Relaxed structures from a DFT study of Pt on Si's site at the Frank partial of interstitial type in Si (Fd-3m)

They can include metastable forms and reference structures, such as a clean host or a free molecule. Learned potentials proposed many of the starting structures, and made any amorphous part.

The defect in the dipole's cell (PtSi623, charge +2), relaxed in r2SCAN:
624
Lattice="20.0514 -20.3168 -0.0005 20.2121 20.3168 -0.0013 0 0 15.3992" pbc="T T T"
Si 25.366 -12.387 0.024
Si 18.655 -9.752 0.022
Si 14.125 -9.165 0.01
Si 20.903 -9.006 0.04
Si 14.14 -6.772 0.046
Si 30.065 3.957 0.003
Si 30.052 6.449 0.017
Si 25.576 6.776 0.041
Si 18.805 9.019 0.035
Si 25.59 9.17 0.003
Si 21.054 9.767 0.015
Si 14.336 12.403 0.014
Si 25.378 -10.042 0.057
Si 27.666 -9.515 0.096
Si 27.658 -7.131 0.107
Si 20.925 -6.655 0.077
Si 29.925 -6.549 0.113
Si 23.203 -5.97 0.093
Si 16.374 -5.896 0.068
Si 29.94 -4.149 0.143
Si 23.244 -3.596 0.129
Si 16.386 -3.516 0.116
Si 25.527 -2.892 0.146
Si 11.803 -2.815 0.121
Si 18.665 -2.736 0.123
Si 21.047 2.749 0.122
Si 27.912 2.776 0.113
Si 23.328 3.526 0.111
Si 16.459 3.604 0.135
Si 23.34 5.906 0.063
Si 16.502 5.98 0.095
Si 9.78 6.562 0.129
Si 18.782 6.668 0.074
Si 12.048 7.142 0.114
Si 12.041 9.527 0.095
Si 14.328 10.056 0.054
Si 25.505 -0.476 0.244
Si 18.717 -0.364 0.185
Si 20.994 0.378 0.181
Si 14.172 2.895 0.165
Si 9.765 4.162 0.177
Si 27.765 0.283 0.346
Si 14.18 0.474 0.276
Si 11.918 -0.296 0.425
Pt 31.172 1.53 1.241
Si 8.3 -1.344 1.47
Si 6.011 -1.136 1.597
Si 33.654 -1.038 1.638
Si 35.778 -1.9 1.739
Si 5.955 1.127 1.666
Si 33.441 1.253 1.657
Si 3.845 1.961 1.74
Si 37.798 1.987 1.729
Si 22.083 18.347 1.731
Si 19.934 19.164 1.746
Si 19.736 -19.142 1.75
Si 17.568 -15.987 1.842
Si 6.387 -4.775 1.839
Si 8.505 -3.64 1.84
Si 19.934 15.214 1.849
Si 22.132 16.006 1.833
Si 24.123 -16.055 1.875
Si 19.764 -15.196 1.859
Si 26.447 -13.246 1.948
Si 13.126 -13.131 1.895
Si 19.762 -12.863 1.902
Si 15.303 -12.191 1.901
Si 21.998 -12.135 1.923
Si 15.295 -9.844 1.935
Si 10.817 -9.578 1.897
Si 10.864 -7.196 1.891
Si 33.319 -4.724 1.888
Si 35.611 -4.215 1.862
Si 6.37 4.743 1.904
Si 33.401 4.883 1.874
Si 28.857 7.185 1.894
Si 22.202 9.026 1.943
Si 28.905 9.574 1.889
Si 24.431 9.881 1.923
Si 17.708 12.154 1.913
Si 24.436 12.24 1.885
Si 19.944 12.882 1.893
Si 26.619 13.214 1.866
Si 13.255 13.262 1.94
Si 28.744 -10.435 2.025
Si 22.02 -9.798 1.962
Si 24.297 -9.17 1.984
Si 17.52 -8.999 1.951
Si 31 -7.486 2.025
Si 24.32 -6.804 2.014
Si 17.53 -6.641 1.99
Si 26.604 -6.181 2.034
Si 12.984 -6.031 1.973
Si 19.79 -5.872 2.005
Si 12.972 -3.595 2.036
Si 19.82 -3.51 2.044
Si 15.232 -2.735 2.048
Si 24.486 2.742 2.041
Si 19.892 3.528 2.042
Si 26.752 3.594 2.024
Si 31.366 3.719 2.011
Si 19.924 5.892 2.002
Si 26.733 6.031 1.967
Si 13.114 6.208 2.043
Si 22.187 6.664 1.983
Si 15.396 6.826 2.017
Si 8.703 7.499 2.039
Si 15.415 9.19 1.98
Si 17.691 9.818 1.956
Si 10.963 10.447 2.022
Si 26.648 -3.766 2.06
Si 28.936 -3.107 2.097
Si 22.108 -2.784 2.057
Si 22.136 -0.408 2.114
Si 17.576 0.423 2.118
Si 17.603 2.799 2.063
Si 10.797 3.155 2.136
Si 13.078 3.8 2.08
Si 15.309 -0.339 2.174
Si 24.405 0.346 2.155
Si 28.872 -0.638 2.32
Si 10.88 0.717 2.423
Si 30.931 0.242 3.18
Si 8.827 -0.074 3.333
Si 5.034 -1.929 3.544
Si 34.629 1.964 3.529
Si 32.489 -1.54 3.578
Si 2.877 -1.157 3.646
Si 36.83 -1.131 3.649
Si 36.784 1.183 3.637
Si 7.157 1.594 3.585
Si 20.754 -18.337 3.678
Si 2.841 1.159 3.666
Si 18.918 18.354 3.671
Si 20.838 -15.994 3.779
Si 23.057 -15.256 3.803
Si 16.504 -15.211 3.785
Si 16.451 -12.89 3.822
Si 23.085 -12.94 3.845
Si 18.661 -12.086 3.834
Si 11.963 -10.213 3.831
Si 9.713 -6.545 3.805
Si 5.184 -4.22 3.754
Si 9.731 -4.152 3.789
Si 32.244 -3.845 3.803
Si 7.448 3.883 3.825
Si 29.99 4.213 3.839
Si 34.554 4.253 3.79
Si 29.995 6.592 3.829
Si 32.134 7.744 3.816
Si 25.591 9.172 3.85
Si 27.753 10.236 3.816
Si 21.056 12.108 3.821
Si 27.794 12.604 3.794
Si 23.269 12.915 3.805
Si 16.618 12.964 3.831
Si 23.227 15.238 3.763
Si 16.636 15.283 3.782
Si 18.86 16.012 3.768
Si 25.367 -12.385 3.873
Si 25.38 -10.039 3.907
Si 18.662 -9.746 3.873
Si 27.667 -9.511 3.945
Si 14.127 -9.152 3.862
Si 20.91 -8.999 3.891
Si 14.141 -6.763 3.898
Si 20.932 -6.648 3.926
Si 23.212 -5.961 3.943
Si 16.376 -5.892 3.919
Si 23.339 5.908 3.911
Si 16.502 5.98 3.945
Si 18.782 6.668 3.923
Si 25.575 6.779 3.887
Si 18.805 9.019 3.884
Si 12.041 9.527 3.944
Si 21.054 9.767 3.864
Si 14.329 10.054 3.903
Si 14.337 12.401 3.862
Si 27.659 -7.125 3.956
Si 29.925 -6.543 3.962
Si 29.933 -4.139 3.998
Si 23.256 -3.586 3.977
Si 16.387 -3.513 3.967
Si 25.546 -2.88 3.997
Si 11.803 -2.815 3.971
Si 18.666 -2.734 3.973
Si 18.717 -0.363 4.035
Si 20.994 0.378 4.03
Si 21.047 2.75 3.97
Si 27.928 2.839 3.962
Si 14.171 2.895 4.014
Si 23.327 3.528 3.957
Si 16.459 3.604 3.985
Si 9.764 4.161 4.027
Si 9.78 6.562 3.979
Si 12.048 7.142 3.964
Si 25.559 -0.462 4.096
Si 14.179 0.474 4.126
Si 27.834 0.316 4.223
Si 11.917 -0.296 4.275
Si 8.299 -1.344 5.32
Si 31.427 1.407 5.262
Si 6.011 -1.138 5.448
Si 33.735 -1.088 5.489
Si 5.954 1.126 5.517
Si 33.703 1.178 5.459
Si 19.737 -19.142 5.599
Si 35.839 -1.941 5.577
Si 3.844 1.961 5.59
Si 37.802 1.988 5.575
Si 22.081 18.347 5.579
Si 19.931 19.162 5.592
Si 24.123 -16.055 5.725
Si 17.582 -15.987 5.701
Si 19.774 -15.196 5.715
Si 13.098 -13.183 5.734
Si 15.28 -12.215 5.748
Si 10.862 -7.186 5.745
Si 6.388 -4.775 5.689
Si 33.328 -4.717 5.729
Si 35.63 -4.243 5.71
Si 8.505 -3.64 5.69
Si 31.221 3.682 5.725
Si 33.331 4.812 5.706
Si 24.437 12.24 5.734
Si 19.946 12.881 5.742
Si 26.62 13.214 5.715
Si 19.936 15.213 5.697
Si 22.133 16.005 5.682
Si 26.448 -13.245 5.797
Si 19.766 -12.864 5.755
Si 22 -12.136 5.774
Si 15.285 -9.86 5.783
Si 22.018 -9.8 5.813
Si 10.814 -9.563 5.753
Si 24.294 -9.175 5.834
Si 17.513 -9.007 5.8
Si 17.527 -6.647 5.839
Si 12.983 -6.026 5.825
Si 6.37 4.743 5.754
Si 26.729 6.049 5.82
Si 22.187 6.665 5.832
Si 28.842 7.228 5.759
Si 22.203 9.027 5.792
Si 15.416 9.19 5.829
Si 28.894 9.604 5.752
Si 17.692 9.819 5.804
Si 24.431 9.882 5.772
Si 17.708 12.157 5.76
Si 13.257 13.267 5.782
Si 28.745 -10.433 5.874
Si 31.002 -7.482 5.874
Si 24.313 -6.812 5.865
Si 26.594 -6.195 5.886
Si 19.79 -5.874 5.854
Si 26.629 -3.789 5.916
Si 12.971 -3.592 5.887
Si 19.821 -3.511 5.893
Si 22.111 -2.783 5.905
Si 15.232 -2.733 5.899
Si 24.485 2.75 5.887
Si 17.603 2.799 5.912
Si 19.892 3.529 5.891
Si 26.745 3.613 5.874
Si 13.078 3.8 5.93
Si 19.924 5.892 5.851
Si 13.114 6.208 5.893
Si 15.396 6.826 5.867
Si 8.703 7.5 5.888
Si 10.963 10.45 5.871
Si 28.907 -3.142 5.961
Si 22.144 -0.407 5.955
Si 15.308 -0.338 6.023
Si 17.576 0.423 5.966
Si 24.418 0.353 5.995
Si 10.797 3.155 5.986
Si 28.828 -0.705 6.229
Si 10.877 0.716 6.274
Si 30.881 0.097 7.102
Si 8.823 -0.074 7.185
Si 5.034 -1.933 7.395
Si 32.541 -1.572 7.41
Si 7.151 1.594 7.438
Si 34.669 1.956 7.411
Si 20.754 -18.339 7.53
Si 2.878 -1.159 7.494
Si 36.839 -1.137 7.503
Si 2.841 1.157 7.517
Si 36.815 1.179 7.501
Si 18.925 18.352 7.525
Si 20.842 -15.996 7.634
Si 16.482 -15.218 7.626
Si 5.188 -4.225 7.607
Si 9.73 -4.148 7.642
Si 34.526 4.246 7.62
Si 23.229 15.237 7.613
Si 16.644 15.271 7.638
Si 18.864 16.009 7.618
Si 23.059 -15.257 7.656
Si 16.442 -12.896 7.668
Si 23.086 -12.942 7.696
Si 25.367 -12.387 7.723
Si 18.654 -12.091 7.682
Si 11.963 -10.224 7.677
Si 18.657 -9.75 7.722
Si 14.124 -9.158 7.71
Si 20.905 -9.003 7.74
Si 14.14 -6.767 7.746
Si 9.711 -6.539 7.659
Si 32.255 -3.862 7.652
Si 7.447 3.882 7.675
Si 29.97 4.176 7.653
Si 29.996 6.566 7.667
Si 25.57 6.785 7.742
Si 32.129 7.73 7.658
Si 18.806 9.02 7.733
Si 25.587 9.178 7.704
Si 21.057 9.766 7.714
Si 27.744 10.251 7.677
Si 21.058 12.107 7.671
Si 14.338 12.403 7.708
Si 27.789 12.615 7.652
Si 23.272 12.914 7.656
Si 16.621 12.956 7.683
Si 25.379 -10.041 7.757
Si 27.667 -9.514 7.796
Si 27.659 -7.13 7.807
Si 20.928 -6.652 7.776
Si 29.927 -6.549 7.814
Si 23.207 -5.966 7.793
Si 16.374 -5.894 7.768
Si 23.248 -3.59 7.828
Si 16.387 -3.514 7.815
Si 25.534 -2.884 7.849
Si 11.802 -2.813 7.822
Si 18.666 -2.735 7.821
Si 21.046 2.751 7.819
Si 27.905 2.828 7.809
Si 23.326 3.529 7.807
Si 16.46 3.604 7.834
Si 23.337 5.91 7.762
Si 16.504 5.98 7.794
Si 9.78 6.561 7.828
Si 18.784 6.668 7.773
Si 12.048 7.141 7.813
Si 12.041 9.526 7.793
Si 14.328 10.056 7.75
Si 29.939 -4.15 7.852
Si 18.719 -0.363 7.881
Si 20.997 0.379 7.873
Si 14.172 2.896 7.864
Si 9.764 4.161 7.877
Si 25.528 -0.462 7.954
Si 14.179 0.475 7.975
Si 11.917 -0.295 8.124
Si 27.788 0.307 8.081
Si 31.393 1.362 9.106
Si 8.295 -1.344 9.173
Si 6.006 -1.137 9.299
Si 33.736 -1.108 9.346
Si 33.675 1.157 9.3
Si 35.844 -1.946 9.43
Si 5.945 1.126 9.371
Si 3.833 1.958 9.448
Si 37.813 1.986 9.44
Si 22.086 18.347 9.43
Si 19.937 19.161 9.445
Si 19.746 -19.143 9.459
Si 17.57 -15.989 9.544
Si 6.388 -4.778 9.547
Si 8.504 -3.64 9.544
Si 31.201 3.648 9.543
Si 33.313 4.79 9.548
Si 19.939 15.211 9.548
Si 22.135 16.005 9.532
Si 24.123 -16.058 9.577
Si 19.765 -15.198 9.561
Si 13.09 -13.2 9.578
Si 26.447 -13.247 9.648
Si 19.761 -12.867 9.603
Si 15.272 -12.225 9.595
Si 21.995 -12.139 9.623
Si 15.28 -9.868 9.631
Si 10.814 -9.573 9.599
Si 17.507 -9.013 9.65
Si 10.861 -7.193 9.594
Si 33.33 -4.728 9.582
Si 35.63 -4.248 9.56
Si 6.37 4.741 9.604
Si 28.846 7.209 9.602
Si 22.204 9.027 9.645
Si 28.896 9.588 9.599
Si 24.433 9.881 9.629
Si 17.711 12.152 9.612
Si 24.437 12.239 9.589
Si 19.947 12.88 9.592
Si 26.622 13.209 9.578
Si 13.258 13.259 9.633
Si 28.744 -10.437 9.724
Si 22.014 -9.804 9.662
Si 24.29 -9.18 9.683
Si 31.003 -7.491 9.724
Si 24.309 -6.817 9.714
Si 17.523 -6.652 9.689
Si 26.59 -6.201 9.735
Si 12.982 -6.03 9.674
Si 19.784 -5.878 9.704
Si 12.972 -3.594 9.736
Si 19.815 -3.515 9.742
Si 15.232 -2.734 9.748
Si 24.475 2.746 9.74
Si 19.893 3.529 9.742
Si 26.735 3.604 9.727
Si 19.925 5.893 9.703
Si 26.727 6.042 9.669
Si 13.114 6.208 9.742
Si 22.19 6.665 9.686
Si 15.396 6.826 9.715
Si 8.702 7.497 9.739
Si 15.416 9.189 9.677
Si 17.693 9.816 9.655
Si 10.963 10.444 9.721
Si 26.622 -3.796 9.764
Si 28.9 -3.153 9.807
Si 22.102 -2.786 9.755
Si 22.127 -0.41 9.807
Si 17.576 0.423 9.814
Si 17.604 2.799 9.762
Si 10.798 3.155 9.836
Si 13.078 3.8 9.78
Si 15.309 -0.339 9.871
Si 24.392 0.349 9.851
Si 28.81 -0.717 10.072
Si 10.88 0.717 10.124
Si 8.827 -0.072 11.033
Si 30.863 0.078 10.954
Si 5.028 -1.928 11.248
Si 32.533 -1.582 11.262
Si 7.156 1.595 11.283
Si 34.635 1.94 11.26
Si 20.736 -18.34 11.4
Si 2.87 -1.157 11.35
Si 36.843 -1.139 11.353
Si 2.827 1.158 11.379
Si 36.791 1.176 11.351
Si 18.928 18.352 11.375
Si 20.835 -15.998 11.482
Si 23.054 -15.259 11.504
Si 16.471 -15.225 11.472
Si 16.436 -12.903 11.515
Si 23.082 -12.944 11.545
Si 18.649 -12.096 11.531
Si 11.962 -10.232 11.524
Si 9.714 -6.548 11.51
Si 5.182 -4.218 11.458
Si 9.732 -4.154 11.492
Si 32.251 -3.872 11.502
Si 7.449 3.882 11.525
Si 29.973 4.15 11.491
Si 34.514 4.233 11.463
Si 30.002 6.541 11.511
Si 32.128 7.72 11.504
Si 27.762 10.217 11.541
Si 21.055 12.109 11.523
Si 27.799 12.592 11.51
Si 23.268 12.916 11.508
Si 16.622 12.954 11.533
Si 23.225 15.239 11.466
Si 16.647 15.269 11.487
Si 18.865 16.009 11.467
Si 25.364 -12.39 11.573
Si 25.376 -10.045 11.606
Si 18.653 -9.755 11.571
Si 27.664 -9.519 11.645
Si 14.122 -9.162 11.559
Si 20.901 -9.007 11.589
Si 14.14 -6.771 11.596
Si 20.923 -6.657 11.625
Si 23.201 -5.972 11.642
Si 16.373 -5.896 11.617
Si 23.342 5.907 11.616
Si 16.502 5.981 11.645
Si 18.782 6.669 11.625
Si 25.581 6.776 11.599
Si 18.804 9.02 11.586
Si 25.593 9.168 11.558
Si 12.042 9.525 11.644
Si 21.054 9.767 11.565
Si 14.33 10.051 11.6
Si 14.34 12.396 11.558
Si 27.655 -7.136 11.656
Si 29.924 -6.558 11.661
Si 29.934 -4.162 11.697
Si 23.241 -3.596 11.677
Si 16.386 -3.516 11.666
Si 25.526 -2.894 11.698
Si 11.803 -2.816 11.672
Si 18.663 -2.736 11.672
Si 18.712 -0.364 11.732
Si 20.987 0.378 11.726
Si 21.045 2.75 11.671
Si 27.901 2.812 11.657
Si 14.172 2.895 11.714
Si 23.325 3.527 11.661
Si 16.46 3.604 11.685
Si 9.765 4.161 11.727
Si 9.78 6.561 11.679
Si 12.048 7.141 11.664
Si 25.509 -0.473 11.798
Si 14.181 0.474 11.825
Si 27.764 0.286 11.922
Si 11.919 -0.297 11.974
Si 8.299 -1.344 13.02
Si 31.348 1.296 12.967
Si 6.011 -1.136 13.148
Si 33.735 -1.114 13.196
Si 5.956 1.127 13.217
Si 33.637 1.15 13.157
Si 19.702 -19.142 13.324
Si 35.843 -1.946 13.277
Si 3.847 1.961 13.292
Si 37.753 1.982 13.312
Si 22.075 18.35 13.286
Si 19.922 19.162 13.304
Si 24.123 -16.055 13.426
Si 17.561 -15.992 13.392
Si 19.759 -15.202 13.41
Si 13.088 -13.208 13.424
Si 15.269 -12.228 13.443
Si 10.864 -7.201 13.445
Si 6.387 -4.774 13.39
Si 33.334 -4.738 13.425
Si 35.631 -4.248 13.406
Si 8.505 -3.64 13.391
Si 31.211 3.594 13.372
Si 33.306 4.782 13.392
Si 24.436 12.239 13.436
Si 19.943 12.882 13.444
Si 26.618 13.215 13.419
Si 19.932 15.214 13.402
Si 22.129 16.008 13.385
Si 26.447 -13.246 13.497
Si 19.756 -12.87 13.452
Si 21.991 -12.144 13.472
Si 15.28 -9.871 13.48
Si 22.01 -9.809 13.511
Si 10.818 -9.585 13.451
Si 24.285 -9.187 13.533
Si 17.507 -9.014 13.499
Si 17.523 -6.653 13.538
Si 12.983 -6.033 13.524
Si 6.37 4.743 13.453
Si 26.74 6.024 13.528
Si 22.188 6.664 13.535
Si 28.889 7.137 13.485
Si 22.202 9.026 13.494
Si 15.415 9.191 13.53
Si 28.917 9.542 13.471
Si 17.691 9.82 13.508
Si 24.431 9.881 13.475
Si 17.707 12.157 13.467
Si 13.26 13.252 13.48
Si 28.744 -10.436 13.574
Si 31.003 -7.488 13.575
Si 24.301 -6.826 13.564
Si 26.579 -6.215 13.584
Si 19.785 -5.879 13.554
Si 26.606 -3.818 13.612
Si 12.972 -3.596 13.586
Si 19.815 -3.516 13.593
Si 28.876 -3.18 13.645
Si 22.102 -2.787 13.606
Si 15.232 -2.735 13.598
Si 24.48 2.74 13.592
Si 17.603 2.799 13.612
Si 19.892 3.528 13.593
Si 26.747 3.59 13.581
Si 13.078 3.8 13.63
Si 19.924 5.891 13.552
Si 13.114 6.208 13.592
Si 15.396 6.827 13.567
Si 8.703 7.498 13.589
Si 10.963 10.446 13.571
Si 22.122 -0.411 13.656
Si 15.309 -0.339 13.723
Si 24.385 0.345 13.699
Si 17.576 0.423 13.667
Si 10.798 3.155 13.686
Si 28.786 -0.761 13.882
Si 10.881 0.716 13.973
Si 30.798 -0.019 14.808
Si 8.828 -0.074 14.883
Si 5.034 -1.929 15.094
Si 32.513 -1.605 15.09
Si 7.159 1.595 15.134
Si 34.534 1.955 15.145
Si 20.754 -18.338 15.231
Si 2.877 -1.157 15.197
Si 36.812 -1.137 15.215
Si 2.841 1.158 15.216
Si 36.714 1.178 15.235
Si 18.906 18.357 15.235
Si 20.836 -15.995 15.329
Si 16.474 -15.221 15.321
Si 5.184 -4.22 15.305
Si 9.732 -4.152 15.339
Si 32.261 -3.888 15.343
Si 34.512 4.253 15.311
Si 27.793 12.604 15.346
Si 23.226 15.239 15.314
Si 16.633 15.283 15.346
Si 18.856 16.014 15.321
Si 23.055 -15.257 15.353
Si 16.437 -12.897 15.365
Si 23.084 -12.941 15.395
Si 18.651 -12.093 15.38
Si 11.964 -10.241 15.377
Si 9.713 -6.545 15.356
Si 7.449 3.883 15.375
Si 32.141 7.704 15.363
Si 27.752 10.235 15.37
Si 21.055 12.108 15.372
Si 23.268 12.916 15.355
Si 16.616 12.965 15.389
